Relaxed structures from a DFT study of these cases:
- a Si dangling bond (backed by three C) with added F near the interface of nitrided SiO2 on the polar faces of 4H-SiC
- a Si dangling bond (backed by three C) near the interface of nitrided SiO2 on the polar faces of 4H-SiC

They can include metastable forms and reference structures, such as a clean host or a free molecule. Learned potentials proposed many of the starting structures, and made any amorphous part.

A periodic cell (C83FH3N13O62Si122, charge -1), relaxed in r2SCAN:
284
Lattice="11.0972 0 0 -0.4268 11.089 0 -0.4669 -0.38 26.8402" pbc="T T T"
C 7.986 0.701 0.543
C 2.031 2.065 0.698
C 6.338 6.514 0.743
C 3.288 7.287 0.685
C 0.209 7.949 0.681
C 10.131 2.939 0.791
C 1.217 5.058 0.849
N 5.009 1.375 0.915
N 4.201 4.279 0.949
N 8.372 8.786 0.873
N 5.406 9.563 0.859
N 2.452 10.252 0.926
N 10.544 10.974 0.882
N 7.098 3.605 0.963
N 9.25 5.823 0.99
Si 1.58 0.331 1.347
Si 9.732 1.135 1.309
Si 5.027 7.851 1.281
Si 1.997 8.551 1.328
Si 10.044 9.29 1.293
Si 7.103 10.003 1.256
Si 6.682 1.902 1.354
Si 3.763 2.588 1.356
Si 0.767 3.335 1.421
Si 8.779 4.136 1.43
Si 5.845 4.773 1.429
Si 2.951 5.508 1.411
Si 8.043 7.073 1.39
Si 4.14 10.756 1.361
Si -0.157 6.249 1.462
C 1.583 0.394 3.219
C 9.685 1.135 3.208
C 6.712 1.855 3.241
C 3.717 2.591 3.25
C 4.992 7.771 3.192
C 1.995 8.498 3.215
C 10.123 9.242 3.196
C 7.128 10.028 3.18
C 4.143 10.733 3.244
C 0.749 3.336 3.284
C 8.833 4.088 3.293
C 5.857 4.824 3.293
C 2.894 5.554 3.265
C -0.119 6.286 3.304
C 7.967 7.052 3.251
Si 8.837 10.488 3.847
Si 6.276 0.138 3.88
Si 3.288 0.871 3.886
Si 0.304 1.608 3.881
Si 8.409 2.354 3.891
Si 5.428 3.089 3.898
Si 2.458 3.828 3.908
Si 10.549 4.563 3.924
Si 7.556 5.328 3.918
Si 4.585 6.059 3.9
Si 1.605 6.773 3.889
Si 9.673 7.534 3.887
Si 6.697 8.294 3.857
Si 3.71 9.005 3.865
Si 0.727 9.759 3.851
C 1.641 6.739 5.742
C 9.622 7.518 5.737
C 0.745 9.81 5.705
C 8.825 10.49 5.749
C 6.274 0.139 5.78
C 3.299 0.879 5.782
C 0.299 1.617 5.774
C 8.41 2.352 5.783
C 5.434 3.092 5.787
C 2.455 3.822 5.794
C 10.547 4.559 5.798
C 7.553 5.316 5.8
C 4.593 6.056 5.79
C 6.686 8.283 5.767
C 3.721 9.006 5.768
Si 1.585 0.383 6.387
Si 9.69 1.111 6.393
Si 6.708 1.858 6.415
Si 3.732 2.596 6.41
Si 0.736 3.338 6.408
Si 8.835 4.085 6.407
Si 5.856 4.819 6.42
Si 2.889 5.551 6.406
Si -0.127 6.302 6.415
Si 7.967 7.046 6.409
Si 4.992 7.784 6.416
Si 2.007 8.512 6.421
Si 10.117 9.261 6.41
Si 7.127 9.998 6.404
Si 4.14 10.727 6.411
F 0.312 8.044 7.081
C 1.584 0.357 8.284
C 9.685 1.12 8.277
C 6.705 1.863 8.309
C 3.734 2.602 8.294
C 0.743 3.322 8.295
C 8.816 4.082 8.284
C 5.849 4.82 8.315
C 2.879 5.562 8.3
C 7.987 7.045 8.317
C 5.008 7.772 8.315
C 7.112 9.999 8.305
C 4.144 10.738 8.314
C -0.153 6.222 8.354
C 2.092 8.531 8.395
C 10.055 9.32 8.377
Si 7.986 0.63 8.934
Si 5 1.368 8.939
Si 2.034 2.068 8.889
Si 10.092 2.844 8.87
Si 7.128 3.589 8.936
Si 4.142 4.328 8.948
Si 1.165 5.075 8.911
Si 6.283 6.547 8.944
Si 5.414 9.497 8.946
Si -0.129 -0.089 8.953
Si 9.261 5.788 8.952
Si 3.311 7.28 8.978
Si 0.292 8.021 8.965
Si 8.394 8.785 8.96
Si 2.446 10.241 8.974
C 10.088 2.841 10.727
C 7.989 0.633 10.841
C 4.995 1.366 10.843
C 2.046 2.07 10.759
C 7.138 3.596 10.839
C 1.175 5.102 10.778
C -0.106 -0.086 10.865
C 4.15 4.326 10.866
C 9.263 5.801 10.861
C 6.276 6.544 10.851
C 3.287 7.263 10.892
C 0.279 8.019 10.892
C 8.404 8.777 10.861
C 5.411 9.485 10.858
C 2.424 10.239 10.893
Si 0.735 3.334 11.168
Si 9.71 1.148 11.449
Si 6.701 1.872 11.449
Si 1.59 0.4 11.518
Si 3.706 2.599 11.468
Si 8.864 4.065 11.45
Si 5.866 4.822 11.484
Si 2.85 5.537 11.507
Si -0.12 6.278 11.498
Si 7.986 7.047 11.456
Si 4.988 7.751 11.507
Si 1.985 8.496 11.5
Si 10.117 9.282 11.487
Si 7.116 9.999 11.468
Si 4.139 10.728 11.476
C 0.734 3.324 12.896
C 6.684 1.885 13.325
C 7.997 7.059 13.326
C 9.723 1.174 13.355
C 3.689 2.61 13.386
C 8.901 4.051 13.376
C 5.905 4.833 13.407
C 4.972 7.726 13.436
C 1.971 8.488 13.396
C 10.111 9.315 13.407
C 7.109 10.012 13.361
C 4.138 10.715 13.373
C 1.592 0.419 13.518
C 2.828 5.501 13.452
C -0.127 6.251 13.465
Si 0.357 1.838 13.921
Si 8.406 2.361 13.942
Si 2.213 3.735 13.908
Si -0.373 4.383 13.917
Si 7.662 5.331 13.941
Si 3.686 8.986 13.948
Si 6.255 0.161 13.961
Si 3.333 0.889 14.023
Si 5.422 3.129 13.998
Si 9.678 7.584 13.971
Si 6.7 8.267 13.992
Si 8.805 10.556 13.961
Si 4.555 5.967 14.069
Si 1.569 6.734 14.097
Si 0.717 9.747 14.086
C 0.735 3.3 15.218
H 6.714 8.264 15.475
O 8.386 2.197 15.586
O 7.951 5.45 15.562
O 3.493 8.95 15.577
O 8.555 10.742 15.602
N 6.301 0.411 15.71
O 3.638 0.973 15.653
O 4.561 5.69 15.716
N 9.508 7.776 15.689
N 5.377 3.106 15.766
N 0.736 9.436 15.842
N 1.637 6.803 15.884
Si 7.923 0.757 16.208
Si 5.059 1.468 16.306
H 0.72 3.277 16.307
Si 2.135 8.448 16.308
Si 8.989 6.321 16.446
Si 5.014 4.498 16.741
O 10.36 5.447 16.726
Si -0.622 8.777 16.714
Si 0.614 6.264 17.191
O 6.125 5.166 17.734
O 0.03 7.69 17.748
O 7.919 0.871 17.79
O 3.914 3.937 17.841
O 8.229 6.77 17.773
O 2.589 8.444 17.841
O 9.747 9.686 17.844
O 4.908 1.52 17.927
Si 6.878 6.346 18.535
O 1.167 5.662 18.619
O 5.962 7.675 18.7
O 0.299 0.641 18.82
Si 4.002 2.598 18.762
O 2.52 1.999 18.993
Si 10.014 10.473 19.223
Si 7.628 0.392 19.293
O 6.042 10.339 19.347
Si 2.475 8.861 19.38
O 2.095 10.433 19.419
Si 1.726 0.746 19.586
O 9.018 -0.215 19.81
Si 5.545 8.834 19.754
O 7.433 5.807 19.948
Si 0.683 6.383 20.03
O 3.956 8.773 20.011
O 10.141 6.223 20.119
O 1.438 7.841 20.11
O 7.411 1.744 20.15
O 4.643 2.823 20.22
O -0.375 9.806 20.561
Si 8.806 5.528 20.76
O 8.931 3.9 20.883
O 1.39 0.878 21.181
O 6.235 8.435 21.154
Si 7.923 2.713 21.356
O 1.186 5.649 21.389
Si 5.132 2.62 21.744
Si 0.202 10.67 21.832
O 6.553 3.386 21.924
O 5.439 1.075 22.149
O 8.575 6.159 22.22
O 7.583 10.43 22.159
O 8.662 1.833 22.501
Si 6.601 9.205 22.512
O 3.975 3.119 22.738
O 10.516 0.019 22.783
O 1.268 9.906 22.785
Si 8.964 0.322 23.009
Si 1.283 5.784 22.994
O 5.299 9.809 23.245
O 2.333 6.93 23.432
Si 5.278 0.241 23.53
O 1.825 4.375 23.541
Si 7.728 6.616 23.497
O 7.337 8.172 23.467
O 6.395 5.71 23.649
O -0.11 6.126 23.724
O 3.715 0.234 23.854
Si 3.178 3.662 24.027
Si 2.036 10.363 24.148
O 8.611 0.001 24.571
O 4.586 7.32 24.653
O 6.138 0.868 24.77
O 4.196 4.683 24.756
Si 5.291 5.866 24.811
O 8.63 6.53 24.812
Si 2.991 7.528 24.776
O 2.58 9.065 24.915
O 2.645 2.53 25.048
O 1.5 0.135 25.107
Si 10.123 6.047 25.095
O -0.058 2.156 25.193
O 8.27 2.36 25.338
O 9.977 4.461 25.441
Si 7.597 0.862 25.52
Si 1.42 1.655 25.672
Si 9.732 2.906 25.817
O 2.537 6.704 26.102
O -0.286 7.145 26.106
O 6.117 5.868 26.188
H 0.792 4.681 26.599

A periodic cell (C83FH3N13O62Si122, charge +1), relaxed in r2SCAN:
284
Lattice="11.0972 0 0 -0.4268 11.089 0 -0.4669 -0.38 26.8402" pbc="T T T"
C 7.979 0.703 0.531
C 2.024 2.069 0.68
C 6.34 6.504 0.718
C 3.282 7.284 0.661
C 0.196 7.948 0.651
C 10.126 2.94 0.777
C 1.211 5.056 0.832
N 8.353 8.782 0.845
N 5.401 9.567 0.831
N 5.005 1.384 0.89
N 4.197 4.279 0.941
N 2.443 10.249 0.913
N 10.533 10.974 0.86
N 7.094 3.603 0.958
N 9.237 5.818 0.977
Si 5.034 7.844 1.218
Si 10.023 9.289 1.235
Si 7.095 10.009 1.222
Si 1.57 0.34 1.3
Si 9.722 1.137 1.285
Si 6.679 1.901 1.332
Si 3.755 2.588 1.329
Si 1.989 8.552 1.288
Si 4.141 10.767 1.309
Si 0.76 3.332 1.401
Si 8.772 4.131 1.41
Si 5.842 4.772 1.41
Si 2.948 5.503 1.378
Si -0.174 6.242 1.417
Si 8.039 7.072 1.371
C 5.011 7.757 3.136
C 10.093 9.234 3.141
C 1.575 0.406 3.183
C 9.68 1.132 3.198
C 6.707 1.855 3.23
C 3.713 2.589 3.236
C 2.892 5.545 3.246
C 1.99 8.498 3.219
C 7.121 10.026 3.165
C 4.147 10.75 3.194
C 0.743 3.337 3.276
C 8.828 4.084 3.285
C 5.855 4.823 3.283
C -0.138 6.277 3.269
C 7.979 7.052 3.255
Si 0.663 9.79 3.741
Si 1.575 6.724 3.807
Si 6.703 8.293 3.835
Si 3.773 9.019 3.752
Si 8.826 10.486 3.822
Si 6.275 0.142 3.859
Si 3.283 0.868 3.854
Si 0.295 1.61 3.864
Si 8.404 2.35 3.877
Si 5.425 3.086 3.884
Si 2.454 3.82 3.893
Si 10.54 4.556 3.906
Si 7.555 5.324 3.905
Si 4.585 6.058 3.871
Si 9.686 7.537 3.869
C 3.758 9.009 5.643
C 0.67 9.783 5.594
C 1.579 6.75 5.699
C 8.832 10.472 5.745
C 6.266 0.131 5.774
C 3.286 0.867 5.763
C 0.304 1.605 5.77
C 8.413 2.345 5.777
C 5.43 3.089 5.779
C 2.449 3.836 5.787
C 10.55 4.574 5.796
C 7.557 5.321 5.792
C 4.579 6.06 5.77
C 9.688 7.535 5.769
C 6.69 8.276 5.757
Si 2 8.518 5.759
Si 1.584 0.36 6.373
Si 9.692 1.103 6.389
Si 6.705 1.855 6.41
Si 3.727 2.596 6.403
Si 0.737 3.336 6.403
Si 8.833 4.08 6.401
Si 5.852 4.819 6.411
Si 2.883 5.567 6.397
Si -0.13 6.314 6.398
Si 7.977 7.046 6.407
Si 4.987 7.774 6.391
Si 10.123 9.25 6.38
Si 7.123 9.993 6.399
Si 4.126 10.723 6.394
F 1.857 8.81 7.395
C 1.597 0.331 8.289
C 9.697 1.095 8.276
C 6.706 1.856 8.305
C 3.73 2.594 8.289
C 0.738 3.334 8.29
C 8.83 4.084 8.278
C 5.846 4.82 8.307
C 2.874 5.57 8.293
C -0.118 6.32 8.295
C 7.985 7.045 8.308
C 4.979 7.78 8.305
C 10.151 9.248 8.308
C 7.126 9.99 8.301
C 4.12 10.704 8.321
Si 7.989 0.625 8.941
Si 5 1.361 8.946
Si 2.03 2.072 8.896
Si 10.095 2.832 8.874
Si 7.131 3.589 8.94
Si 1.165 5.091 8.91
Si 9.268 5.798 8.938
Si 6.277 6.545 8.946
C 2.011 8.499 8.861
Si 8.416 8.773 8.944
Si -0.11 -0.112 8.956
Si 4.145 4.317 8.951
Si 5.42 9.492 8.965
Si 3.35 7.216 9.066
Si 0.215 7.987 9.114
Si 2.455 10.315 9.144
C 10.087 2.836 10.726
C 7.989 0.634 10.841
C 4.995 1.365 10.848
C 2.04 2.069 10.764
C 7.137 3.598 10.836
C 1.164 5.112 10.776
C 9.273 5.8 10.846
C 6.274 6.55 10.848
C 8.415 8.784 10.846
C -0.103 -0.1 10.87
C 4.143 4.328 10.866
C 3.291 7.26 10.95
C 5.409 9.487 10.872
C 0.248 8.008 10.982
C 2.431 10.269 11.004
Si 0.729 3.336 11.18
Si 9.708 1.146 11.459
Si 6.703 1.876 11.46
Si 3.704 2.599 11.483
Si 8.864 4.062 11.454
Si 5.865 4.823 11.494
Si 2.843 5.525 11.542
Si 7.992 7.05 11.456
Si 5.002 7.756 11.547
Si 10.1 9.293 11.542
Si 7.121 10.004 11.479
Si 4.16 10.741 11.535
Si 1.577 0.419 11.579
Si -0.132 6.257 11.555
Si 1.981 8.501 11.58
C 0.733 3.329 12.906
C 6.686 1.887 13.329
C 8.002 7.063 13.321
C 9.724 1.176 13.358
C 3.689 2.611 13.393
C 8.901 4.053 13.372
C 5.904 4.836 13.407
C 1.972 8.487 13.442
C 10.108 9.323 13.439
C 7.115 10.015 13.368
C 4.151 10.718 13.412
C 2.825 5.498 13.469
C -0.129 6.244 13.494
C 4.979 7.729 13.46
C 1.585 0.427 13.552
Si 0.351 1.845 13.943
Si 8.405 2.365 13.95
Si 2.211 3.732 13.927
Si -0.377 4.379 13.942
Si 7.664 5.334 13.946
Si 6.267 0.168 13.99
Si 5.425 3.132 14.013
Si 9.676 7.585 13.998
Si 6.711 8.27 14.01
Si 3.695 8.989 13.99
Si 8.803 10.565 13.987
Si 3.337 0.895 14.054
Si 4.558 5.965 14.088
Si 1.569 6.728 14.136
Si 0.715 9.751 14.132
C 0.728 3.299 15.232
H 6.735 8.266 15.489
O 8.394 2.208 15.589
O 7.955 5.453 15.559
O 3.495 8.949 15.61
O 8.557 10.757 15.618
N 6.312 0.424 15.727
O 3.643 0.983 15.674
O 4.562 5.691 15.724
N 9.503 7.776 15.704
N 5.381 3.113 15.771
N 1.639 6.798 15.904
N 0.735 9.431 15.871
Si 7.932 0.776 16.234
Si 5.067 1.478 16.33
H 0.712 3.273 16.32
Si 2.137 8.441 16.345
Si 8.989 6.315 16.462
O 10.363 5.442 16.722
Si -0.629 8.774 16.743
Si 5.014 4.502 16.759
Si 0.613 6.254 17.213
O 6.128 5.169 17.738
O 7.926 0.894 17.81
O 3.906 3.938 17.841
O 8.229 6.766 17.782
O 0.027 7.681 17.761
O 4.921 1.534 17.943
O 2.594 8.422 17.869
O 9.733 9.684 17.858
O 1.171 5.652 18.628
Si 6.876 6.348 18.55
O 5.961 7.678 18.702
O 0.306 0.632 18.822
Si 4 2.606 18.777
O 2.526 1.992 18.998
Si 10.014 10.475 19.236
Si 7.629 0.4 19.313
O 6.047 10.343 19.347
Si 2.482 8.855 19.407
O 2.099 10.425 19.424
Si 1.732 0.739 19.592
O 9.021 -0.205 19.825
Si 5.551 8.837 19.76
O 7.435 5.806 19.957
Si 0.691 6.374 20.042
O 3.965 8.773 20.031
O 10.149 6.219 20.127
O 1.442 7.832 20.13
O 7.406 1.748 20.171
O 4.645 2.848 20.227
O -0.375 9.798 20.566
Si 8.811 5.53 20.766
O 8.934 3.904 20.896
O 1.395 0.869 21.187
O 6.254 8.437 21.154
Si 7.927 2.719 21.371
O 1.204 5.626 21.389
Si 5.135 2.629 21.747
Si 0.205 10.662 21.834
O 6.556 3.386 21.946
O 5.423 1.077 22.144
O 8.581 6.174 22.221
O 7.575 10.445 22.168
O 8.673 1.841 22.516
Si 6.602 9.211 22.511
O 3.978 3.13 22.744
O 10.522 0.013 22.79
O 1.267 9.893 22.789
Si 8.973 0.326 23.006
Si 1.299 5.78 22.987
O 5.289 9.805 23.238
O 2.361 6.92 23.422
Si 5.269 0.238 23.517
Si 7.724 6.631 23.487
O 7.336 8.187 23.48
O 1.822 4.378 23.569
O 6.386 5.728 23.635
O -0.098 6.139 23.709
O 3.711 0.23 23.868
Si 3.184 3.666 24.029
Si 2.034 10.354 24.146
O 8.624 0.011 24.577
O 4.59 7.319 24.726
O 6.132 0.865 24.762
O 4.199 4.683 24.775
Si 5.3 5.86 24.81
O 8.626 6.529 24.806
Si 2.99 7.524 24.772
O 2.571 9.057 24.927
O 1.498 0.127 25.114
O 2.653 2.53 25.053
Si 10.121 6.049 25.061
O -0.063 2.156 25.18
O 8.255 2.374 25.338
O 9.984 4.468 25.438
Si 7.591 0.869 25.494
Si 1.418 1.656 25.644
Si 9.727 2.911 25.791
O 2.496 6.697 26.093
O -0.286 7.142 26.089
O 6.154 5.831 26.18
H 0.786 4.669 26.581

A periodic cell (C83FH3N13O62Si122, net moment 1 μB), relaxed in r2SCAN:
284
Lattice="11.0972 0 0 -0.4268 11.089 0 -0.4669 -0.38 26.8402" pbc="T T T"
C 7.983 0.701 0.534
C 2.026 2.057 0.702
C 6.341 6.513 0.743
C 3.286 7.286 0.683
C 0.209 7.947 0.674
C 10.129 2.939 0.783
C 1.217 5.056 0.848
N 5.405 9.563 0.85
N 5.005 1.377 0.909
N 8.374 8.784 0.874
N 2.449 10.248 0.928
N 10.543 10.97 0.883
N 7.094 3.606 0.96
N 4.194 4.283 0.958
N 9.25 5.822 0.991
Si 7.102 10.005 1.24
Si 1.576 0.322 1.348
Si 9.728 1.135 1.293
Si 6.68 1.901 1.34
Si 3.758 2.587 1.348
Si 5.028 7.85 1.267
Si 1.994 8.55 1.321
Si 10.046 9.287 1.283
Si 4.139 10.756 1.345
Si 0.764 3.332 1.411
Si 8.777 4.134 1.418
Si 5.842 4.775 1.425
Si 2.946 5.512 1.414
Si -0.158 6.247 1.45
Si 8.049 7.074 1.39
C 1.578 0.377 3.236
C 9.681 1.134 3.195
C 6.709 1.855 3.231
C 3.714 2.591 3.244
C 4.996 7.769 3.184
C 1.994 8.494 3.216
C 10.125 9.237 3.196
C 7.127 10.026 3.169
C 4.144 10.732 3.23
C 0.746 3.334 3.277
C 8.831 4.087 3.286
C 5.856 4.826 3.292
C 2.884 5.559 3.281
C -0.119 6.283 3.298
C 7.979 7.054 3.264
Si 6.701 8.296 3.848
Si 3.715 9.006 3.847
Si 8.834 10.489 3.828
Si 6.276 0.139 3.866
Si 3.291 0.868 3.874
Si 0.296 1.606 3.867
Si 8.406 2.352 3.878
Si 5.426 3.088 3.889
Si 2.453 3.825 3.901
Si 10.547 4.559 3.91
Si 7.557 5.326 3.911
Si 4.583 6.061 3.895
Si 1.59 6.78 3.891
Si 9.69 7.532 3.888
Si 0.721 9.737 3.864
C 3.723 9.002 5.748
C 8.829 10.485 5.728
C 6.276 0.137 5.768
C 3.3 0.872 5.762
C 0.293 1.611 5.753
C 8.411 2.35 5.772
C 5.434 3.092 5.78
C 2.449 3.827 5.787
C 10.548 4.567 5.79
C 7.557 5.32 5.794
C 4.581 6.06 5.786
C 1.588 6.777 5.775
C 9.687 7.525 5.768
C 6.7 8.28 5.76
C 0.728 9.733 5.761
Si 1.587 0.383 6.371
Si 9.691 1.107 6.387
Si 6.709 1.856 6.409
Si 3.732 2.594 6.403
Si 0.734 3.332 6.4
Si 8.836 4.08 6.401
Si 5.854 4.82 6.415
Si 2.876 5.556 6.407
Si -0.125 6.301 6.405
Si 7.984 7.044 6.41
Si 5 7.782 6.409
Si 2.024 8.496 6.394
Si 10.102 9.25 6.383
Si 7.13 9.998 6.397
Si 4.143 10.725 6.405
C 1.599 0.441 8.213
C 2.068 8.453 8.25
C 10.037 9.243 8.234
C 9.686 1.108 8.265
C 6.705 1.863 8.303
C 3.744 2.608 8.286
C 0.731 3.35 8.285
C 8.827 4.09 8.277
C 5.85 4.82 8.307
C 2.882 5.546 8.29
C -0.135 6.311 8.282
C 7.976 7.033 8.306
C 5.008 7.774 8.305
C 7.113 10 8.296
C 4.138 10.729 8.302
Si -0.099 -0.126 8.936
Si 7.994 0.629 8.934
Si 5 1.356 8.941
Si 2.042 2.094 8.875
Si 10.094 2.831 8.868
Si 7.135 3.589 8.935
Si 4.153 4.319 8.947
Si 1.161 5.1 8.893
Si 9.277 5.803 8.935
Si 6.28 6.539 8.944
Si 3.307 7.262 8.94
Si 8.396 8.764 8.924
Si 5.415 9.498 8.948
Si 0.302 8.045 8.956
Si 2.41 10.223 8.958
F 0.727 9.735 9.599
C 2.047 2.071 10.747
C 10.079 2.847 10.723
C 7.979 0.642 10.839
C 4.999 1.373 10.842
C 7.136 3.6 10.834
C 1.164 5.098 10.759
C 9.265 5.796 10.842
C 6.277 6.546 10.842
C 8.412 8.78 10.831
C -0.162 -0.045 10.891
C 4.149 4.328 10.859
C 3.286 7.266 10.86
C 0.263 7.948 10.918
C 5.425 9.486 10.854
C 2.497 10.248 10.92
Si 0.728 3.332 11.163
Si 8.857 4.071 11.449
Si 7.99 7.053 11.444
Si 1.59 0.403 11.526
Si 9.683 1.173 11.478
Si 6.695 1.882 11.455
Si 3.701 2.602 11.47
Si 5.862 4.827 11.486
Si 2.842 5.543 11.496
Si -0.132 6.248 11.531
Si 4.985 7.756 11.5
Si 1.988 8.492 11.514
Si 10.11 9.284 11.502
Si 7.125 10.005 11.466
Si 4.17 10.739 11.505
C 0.731 3.324 12.891
C 6.685 1.889 13.328
C 8 7.062 13.312
C 9.715 1.186 13.374
C 3.689 2.612 13.382
C 8.899 4.054 13.373
C 5.904 4.835 13.402
C 2.825 5.503 13.438
C 4.971 7.726 13.425
C 1.974 8.482 13.4
C 10.11 9.315 13.414
C 7.115 10.014 13.358
C 4.155 10.718 13.393
C 1.595 0.419 13.52
C -0.132 6.237 13.482
Si 0.357 1.84 13.925
Si 2.211 3.736 13.905
Si -0.375 4.378 13.931
Si 7.661 5.337 13.939
Si 6.264 0.166 13.978
Si 3.338 0.891 14.032
Si 8.4 2.371 13.96
Si 5.42 3.133 14.004
Si 9.677 7.583 13.98
Si 6.701 8.268 13.985
Si 3.69 8.987 13.955
Si 8.805 10.562 13.973
Si 4.551 5.968 14.066
Si 1.567 6.73 14.106
Si 0.72 9.744 14.093
C 0.738 3.298 15.217
H 6.711 8.259 15.466
O 8.379 2.212 15.602
O 7.949 5.459 15.555
O 3.496 8.941 15.58
O 8.554 10.751 15.609
N 6.308 0.42 15.721
O 3.64 0.98 15.658
O 4.552 5.689 15.708
N 9.503 7.778 15.692
N 5.374 3.113 15.765
N 0.739 9.429 15.843
N 1.638 6.795 15.886
Si 7.927 0.768 16.226
Si 5.061 1.475 16.316
H 0.727 3.273 16.305
Si 2.139 8.439 16.317
Si 8.988 6.321 16.451
Si 5.008 4.504 16.745
O 10.359 5.445 16.718
Si -0.621 8.777 16.721
Si 0.613 6.256 17.196
O 6.122 5.174 17.727
O 0.031 7.684 17.746
O 7.925 0.877 17.804
O 3.908 3.94 17.84
O 8.228 6.769 17.775
O 2.594 8.43 17.846
O 9.752 9.689 17.846
O 4.913 1.531 17.933
Si 6.876 6.347 18.54
O 1.165 5.654 18.619
O 5.96 7.676 18.702
O 0.297 0.643 18.829
Si 4 2.604 18.77
O 2.523 1.995 18.996
Si 10.016 10.472 19.23
Si 7.629 0.389 19.306
O 6.04 10.339 19.348
Si 2.476 8.855 19.384
O 2.091 10.426 19.408
Si 1.729 0.742 19.588
O 9.017 -0.227 19.817
Si 5.544 8.834 19.758
O 7.434 5.801 19.947
Si 0.686 6.374 20.035
O 3.956 8.772 20.017
O 10.144 6.216 20.123
O 1.438 7.833 20.111
O 7.411 1.739 20.163
O 4.642 2.838 20.226
O -0.37 9.799 20.562
Si 8.807 5.526 20.762
O 8.931 3.898 20.892
O 1.402 0.867 21.185
O 6.24 8.433 21.155
Si 7.925 2.712 21.365
O 1.196 5.639 21.391
Si 5.131 2.622 21.748
Si 0.208 10.662 21.834
O 6.554 3.38 21.936
O 5.426 1.071 22.144
O 8.573 6.165 22.218
O 7.578 10.432 22.166
O 8.669 1.833 22.51
Si 6.599 9.204 22.513
O 3.979 3.12 22.75
O 10.52 0.012 22.783
O 1.269 9.895 22.791
Si 8.97 0.319 23.008
Si 1.292 5.779 22.993
O 5.292 9.805 23.242
O 2.346 6.922 23.434
Si 5.272 0.237 23.523
Si 7.726 6.619 23.495
O 7.332 8.174 23.475
O 1.827 4.373 23.557
O 6.395 5.71 23.653
O -0.103 6.129 23.72
O 3.713 0.23 23.866
Si 3.182 3.66 24.037
Si 2.036 10.354 24.152
O 8.621 0.003 24.574
O 4.589 7.316 24.686
O 6.138 0.867 24.762
O 4.201 4.678 24.775
Si 5.296 5.86 24.818
O 8.632 6.53 24.81
Si 2.992 7.522 24.78
O 2.576 9.057 24.926
O 1.499 0.126 25.114
O 2.648 2.528 25.063
Si 10.125 6.048 25.083
O -0.057 2.154 25.193
O 8.266 2.365 25.336
O 9.983 4.464 25.444
Si 7.596 0.864 25.505
Si 1.42 1.648 25.669
Si 9.732 2.908 25.805
O 2.526 6.697 26.107
O -0.285 7.143 26.104
O 6.134 5.86 26.194
H 0.798 4.682 26.598
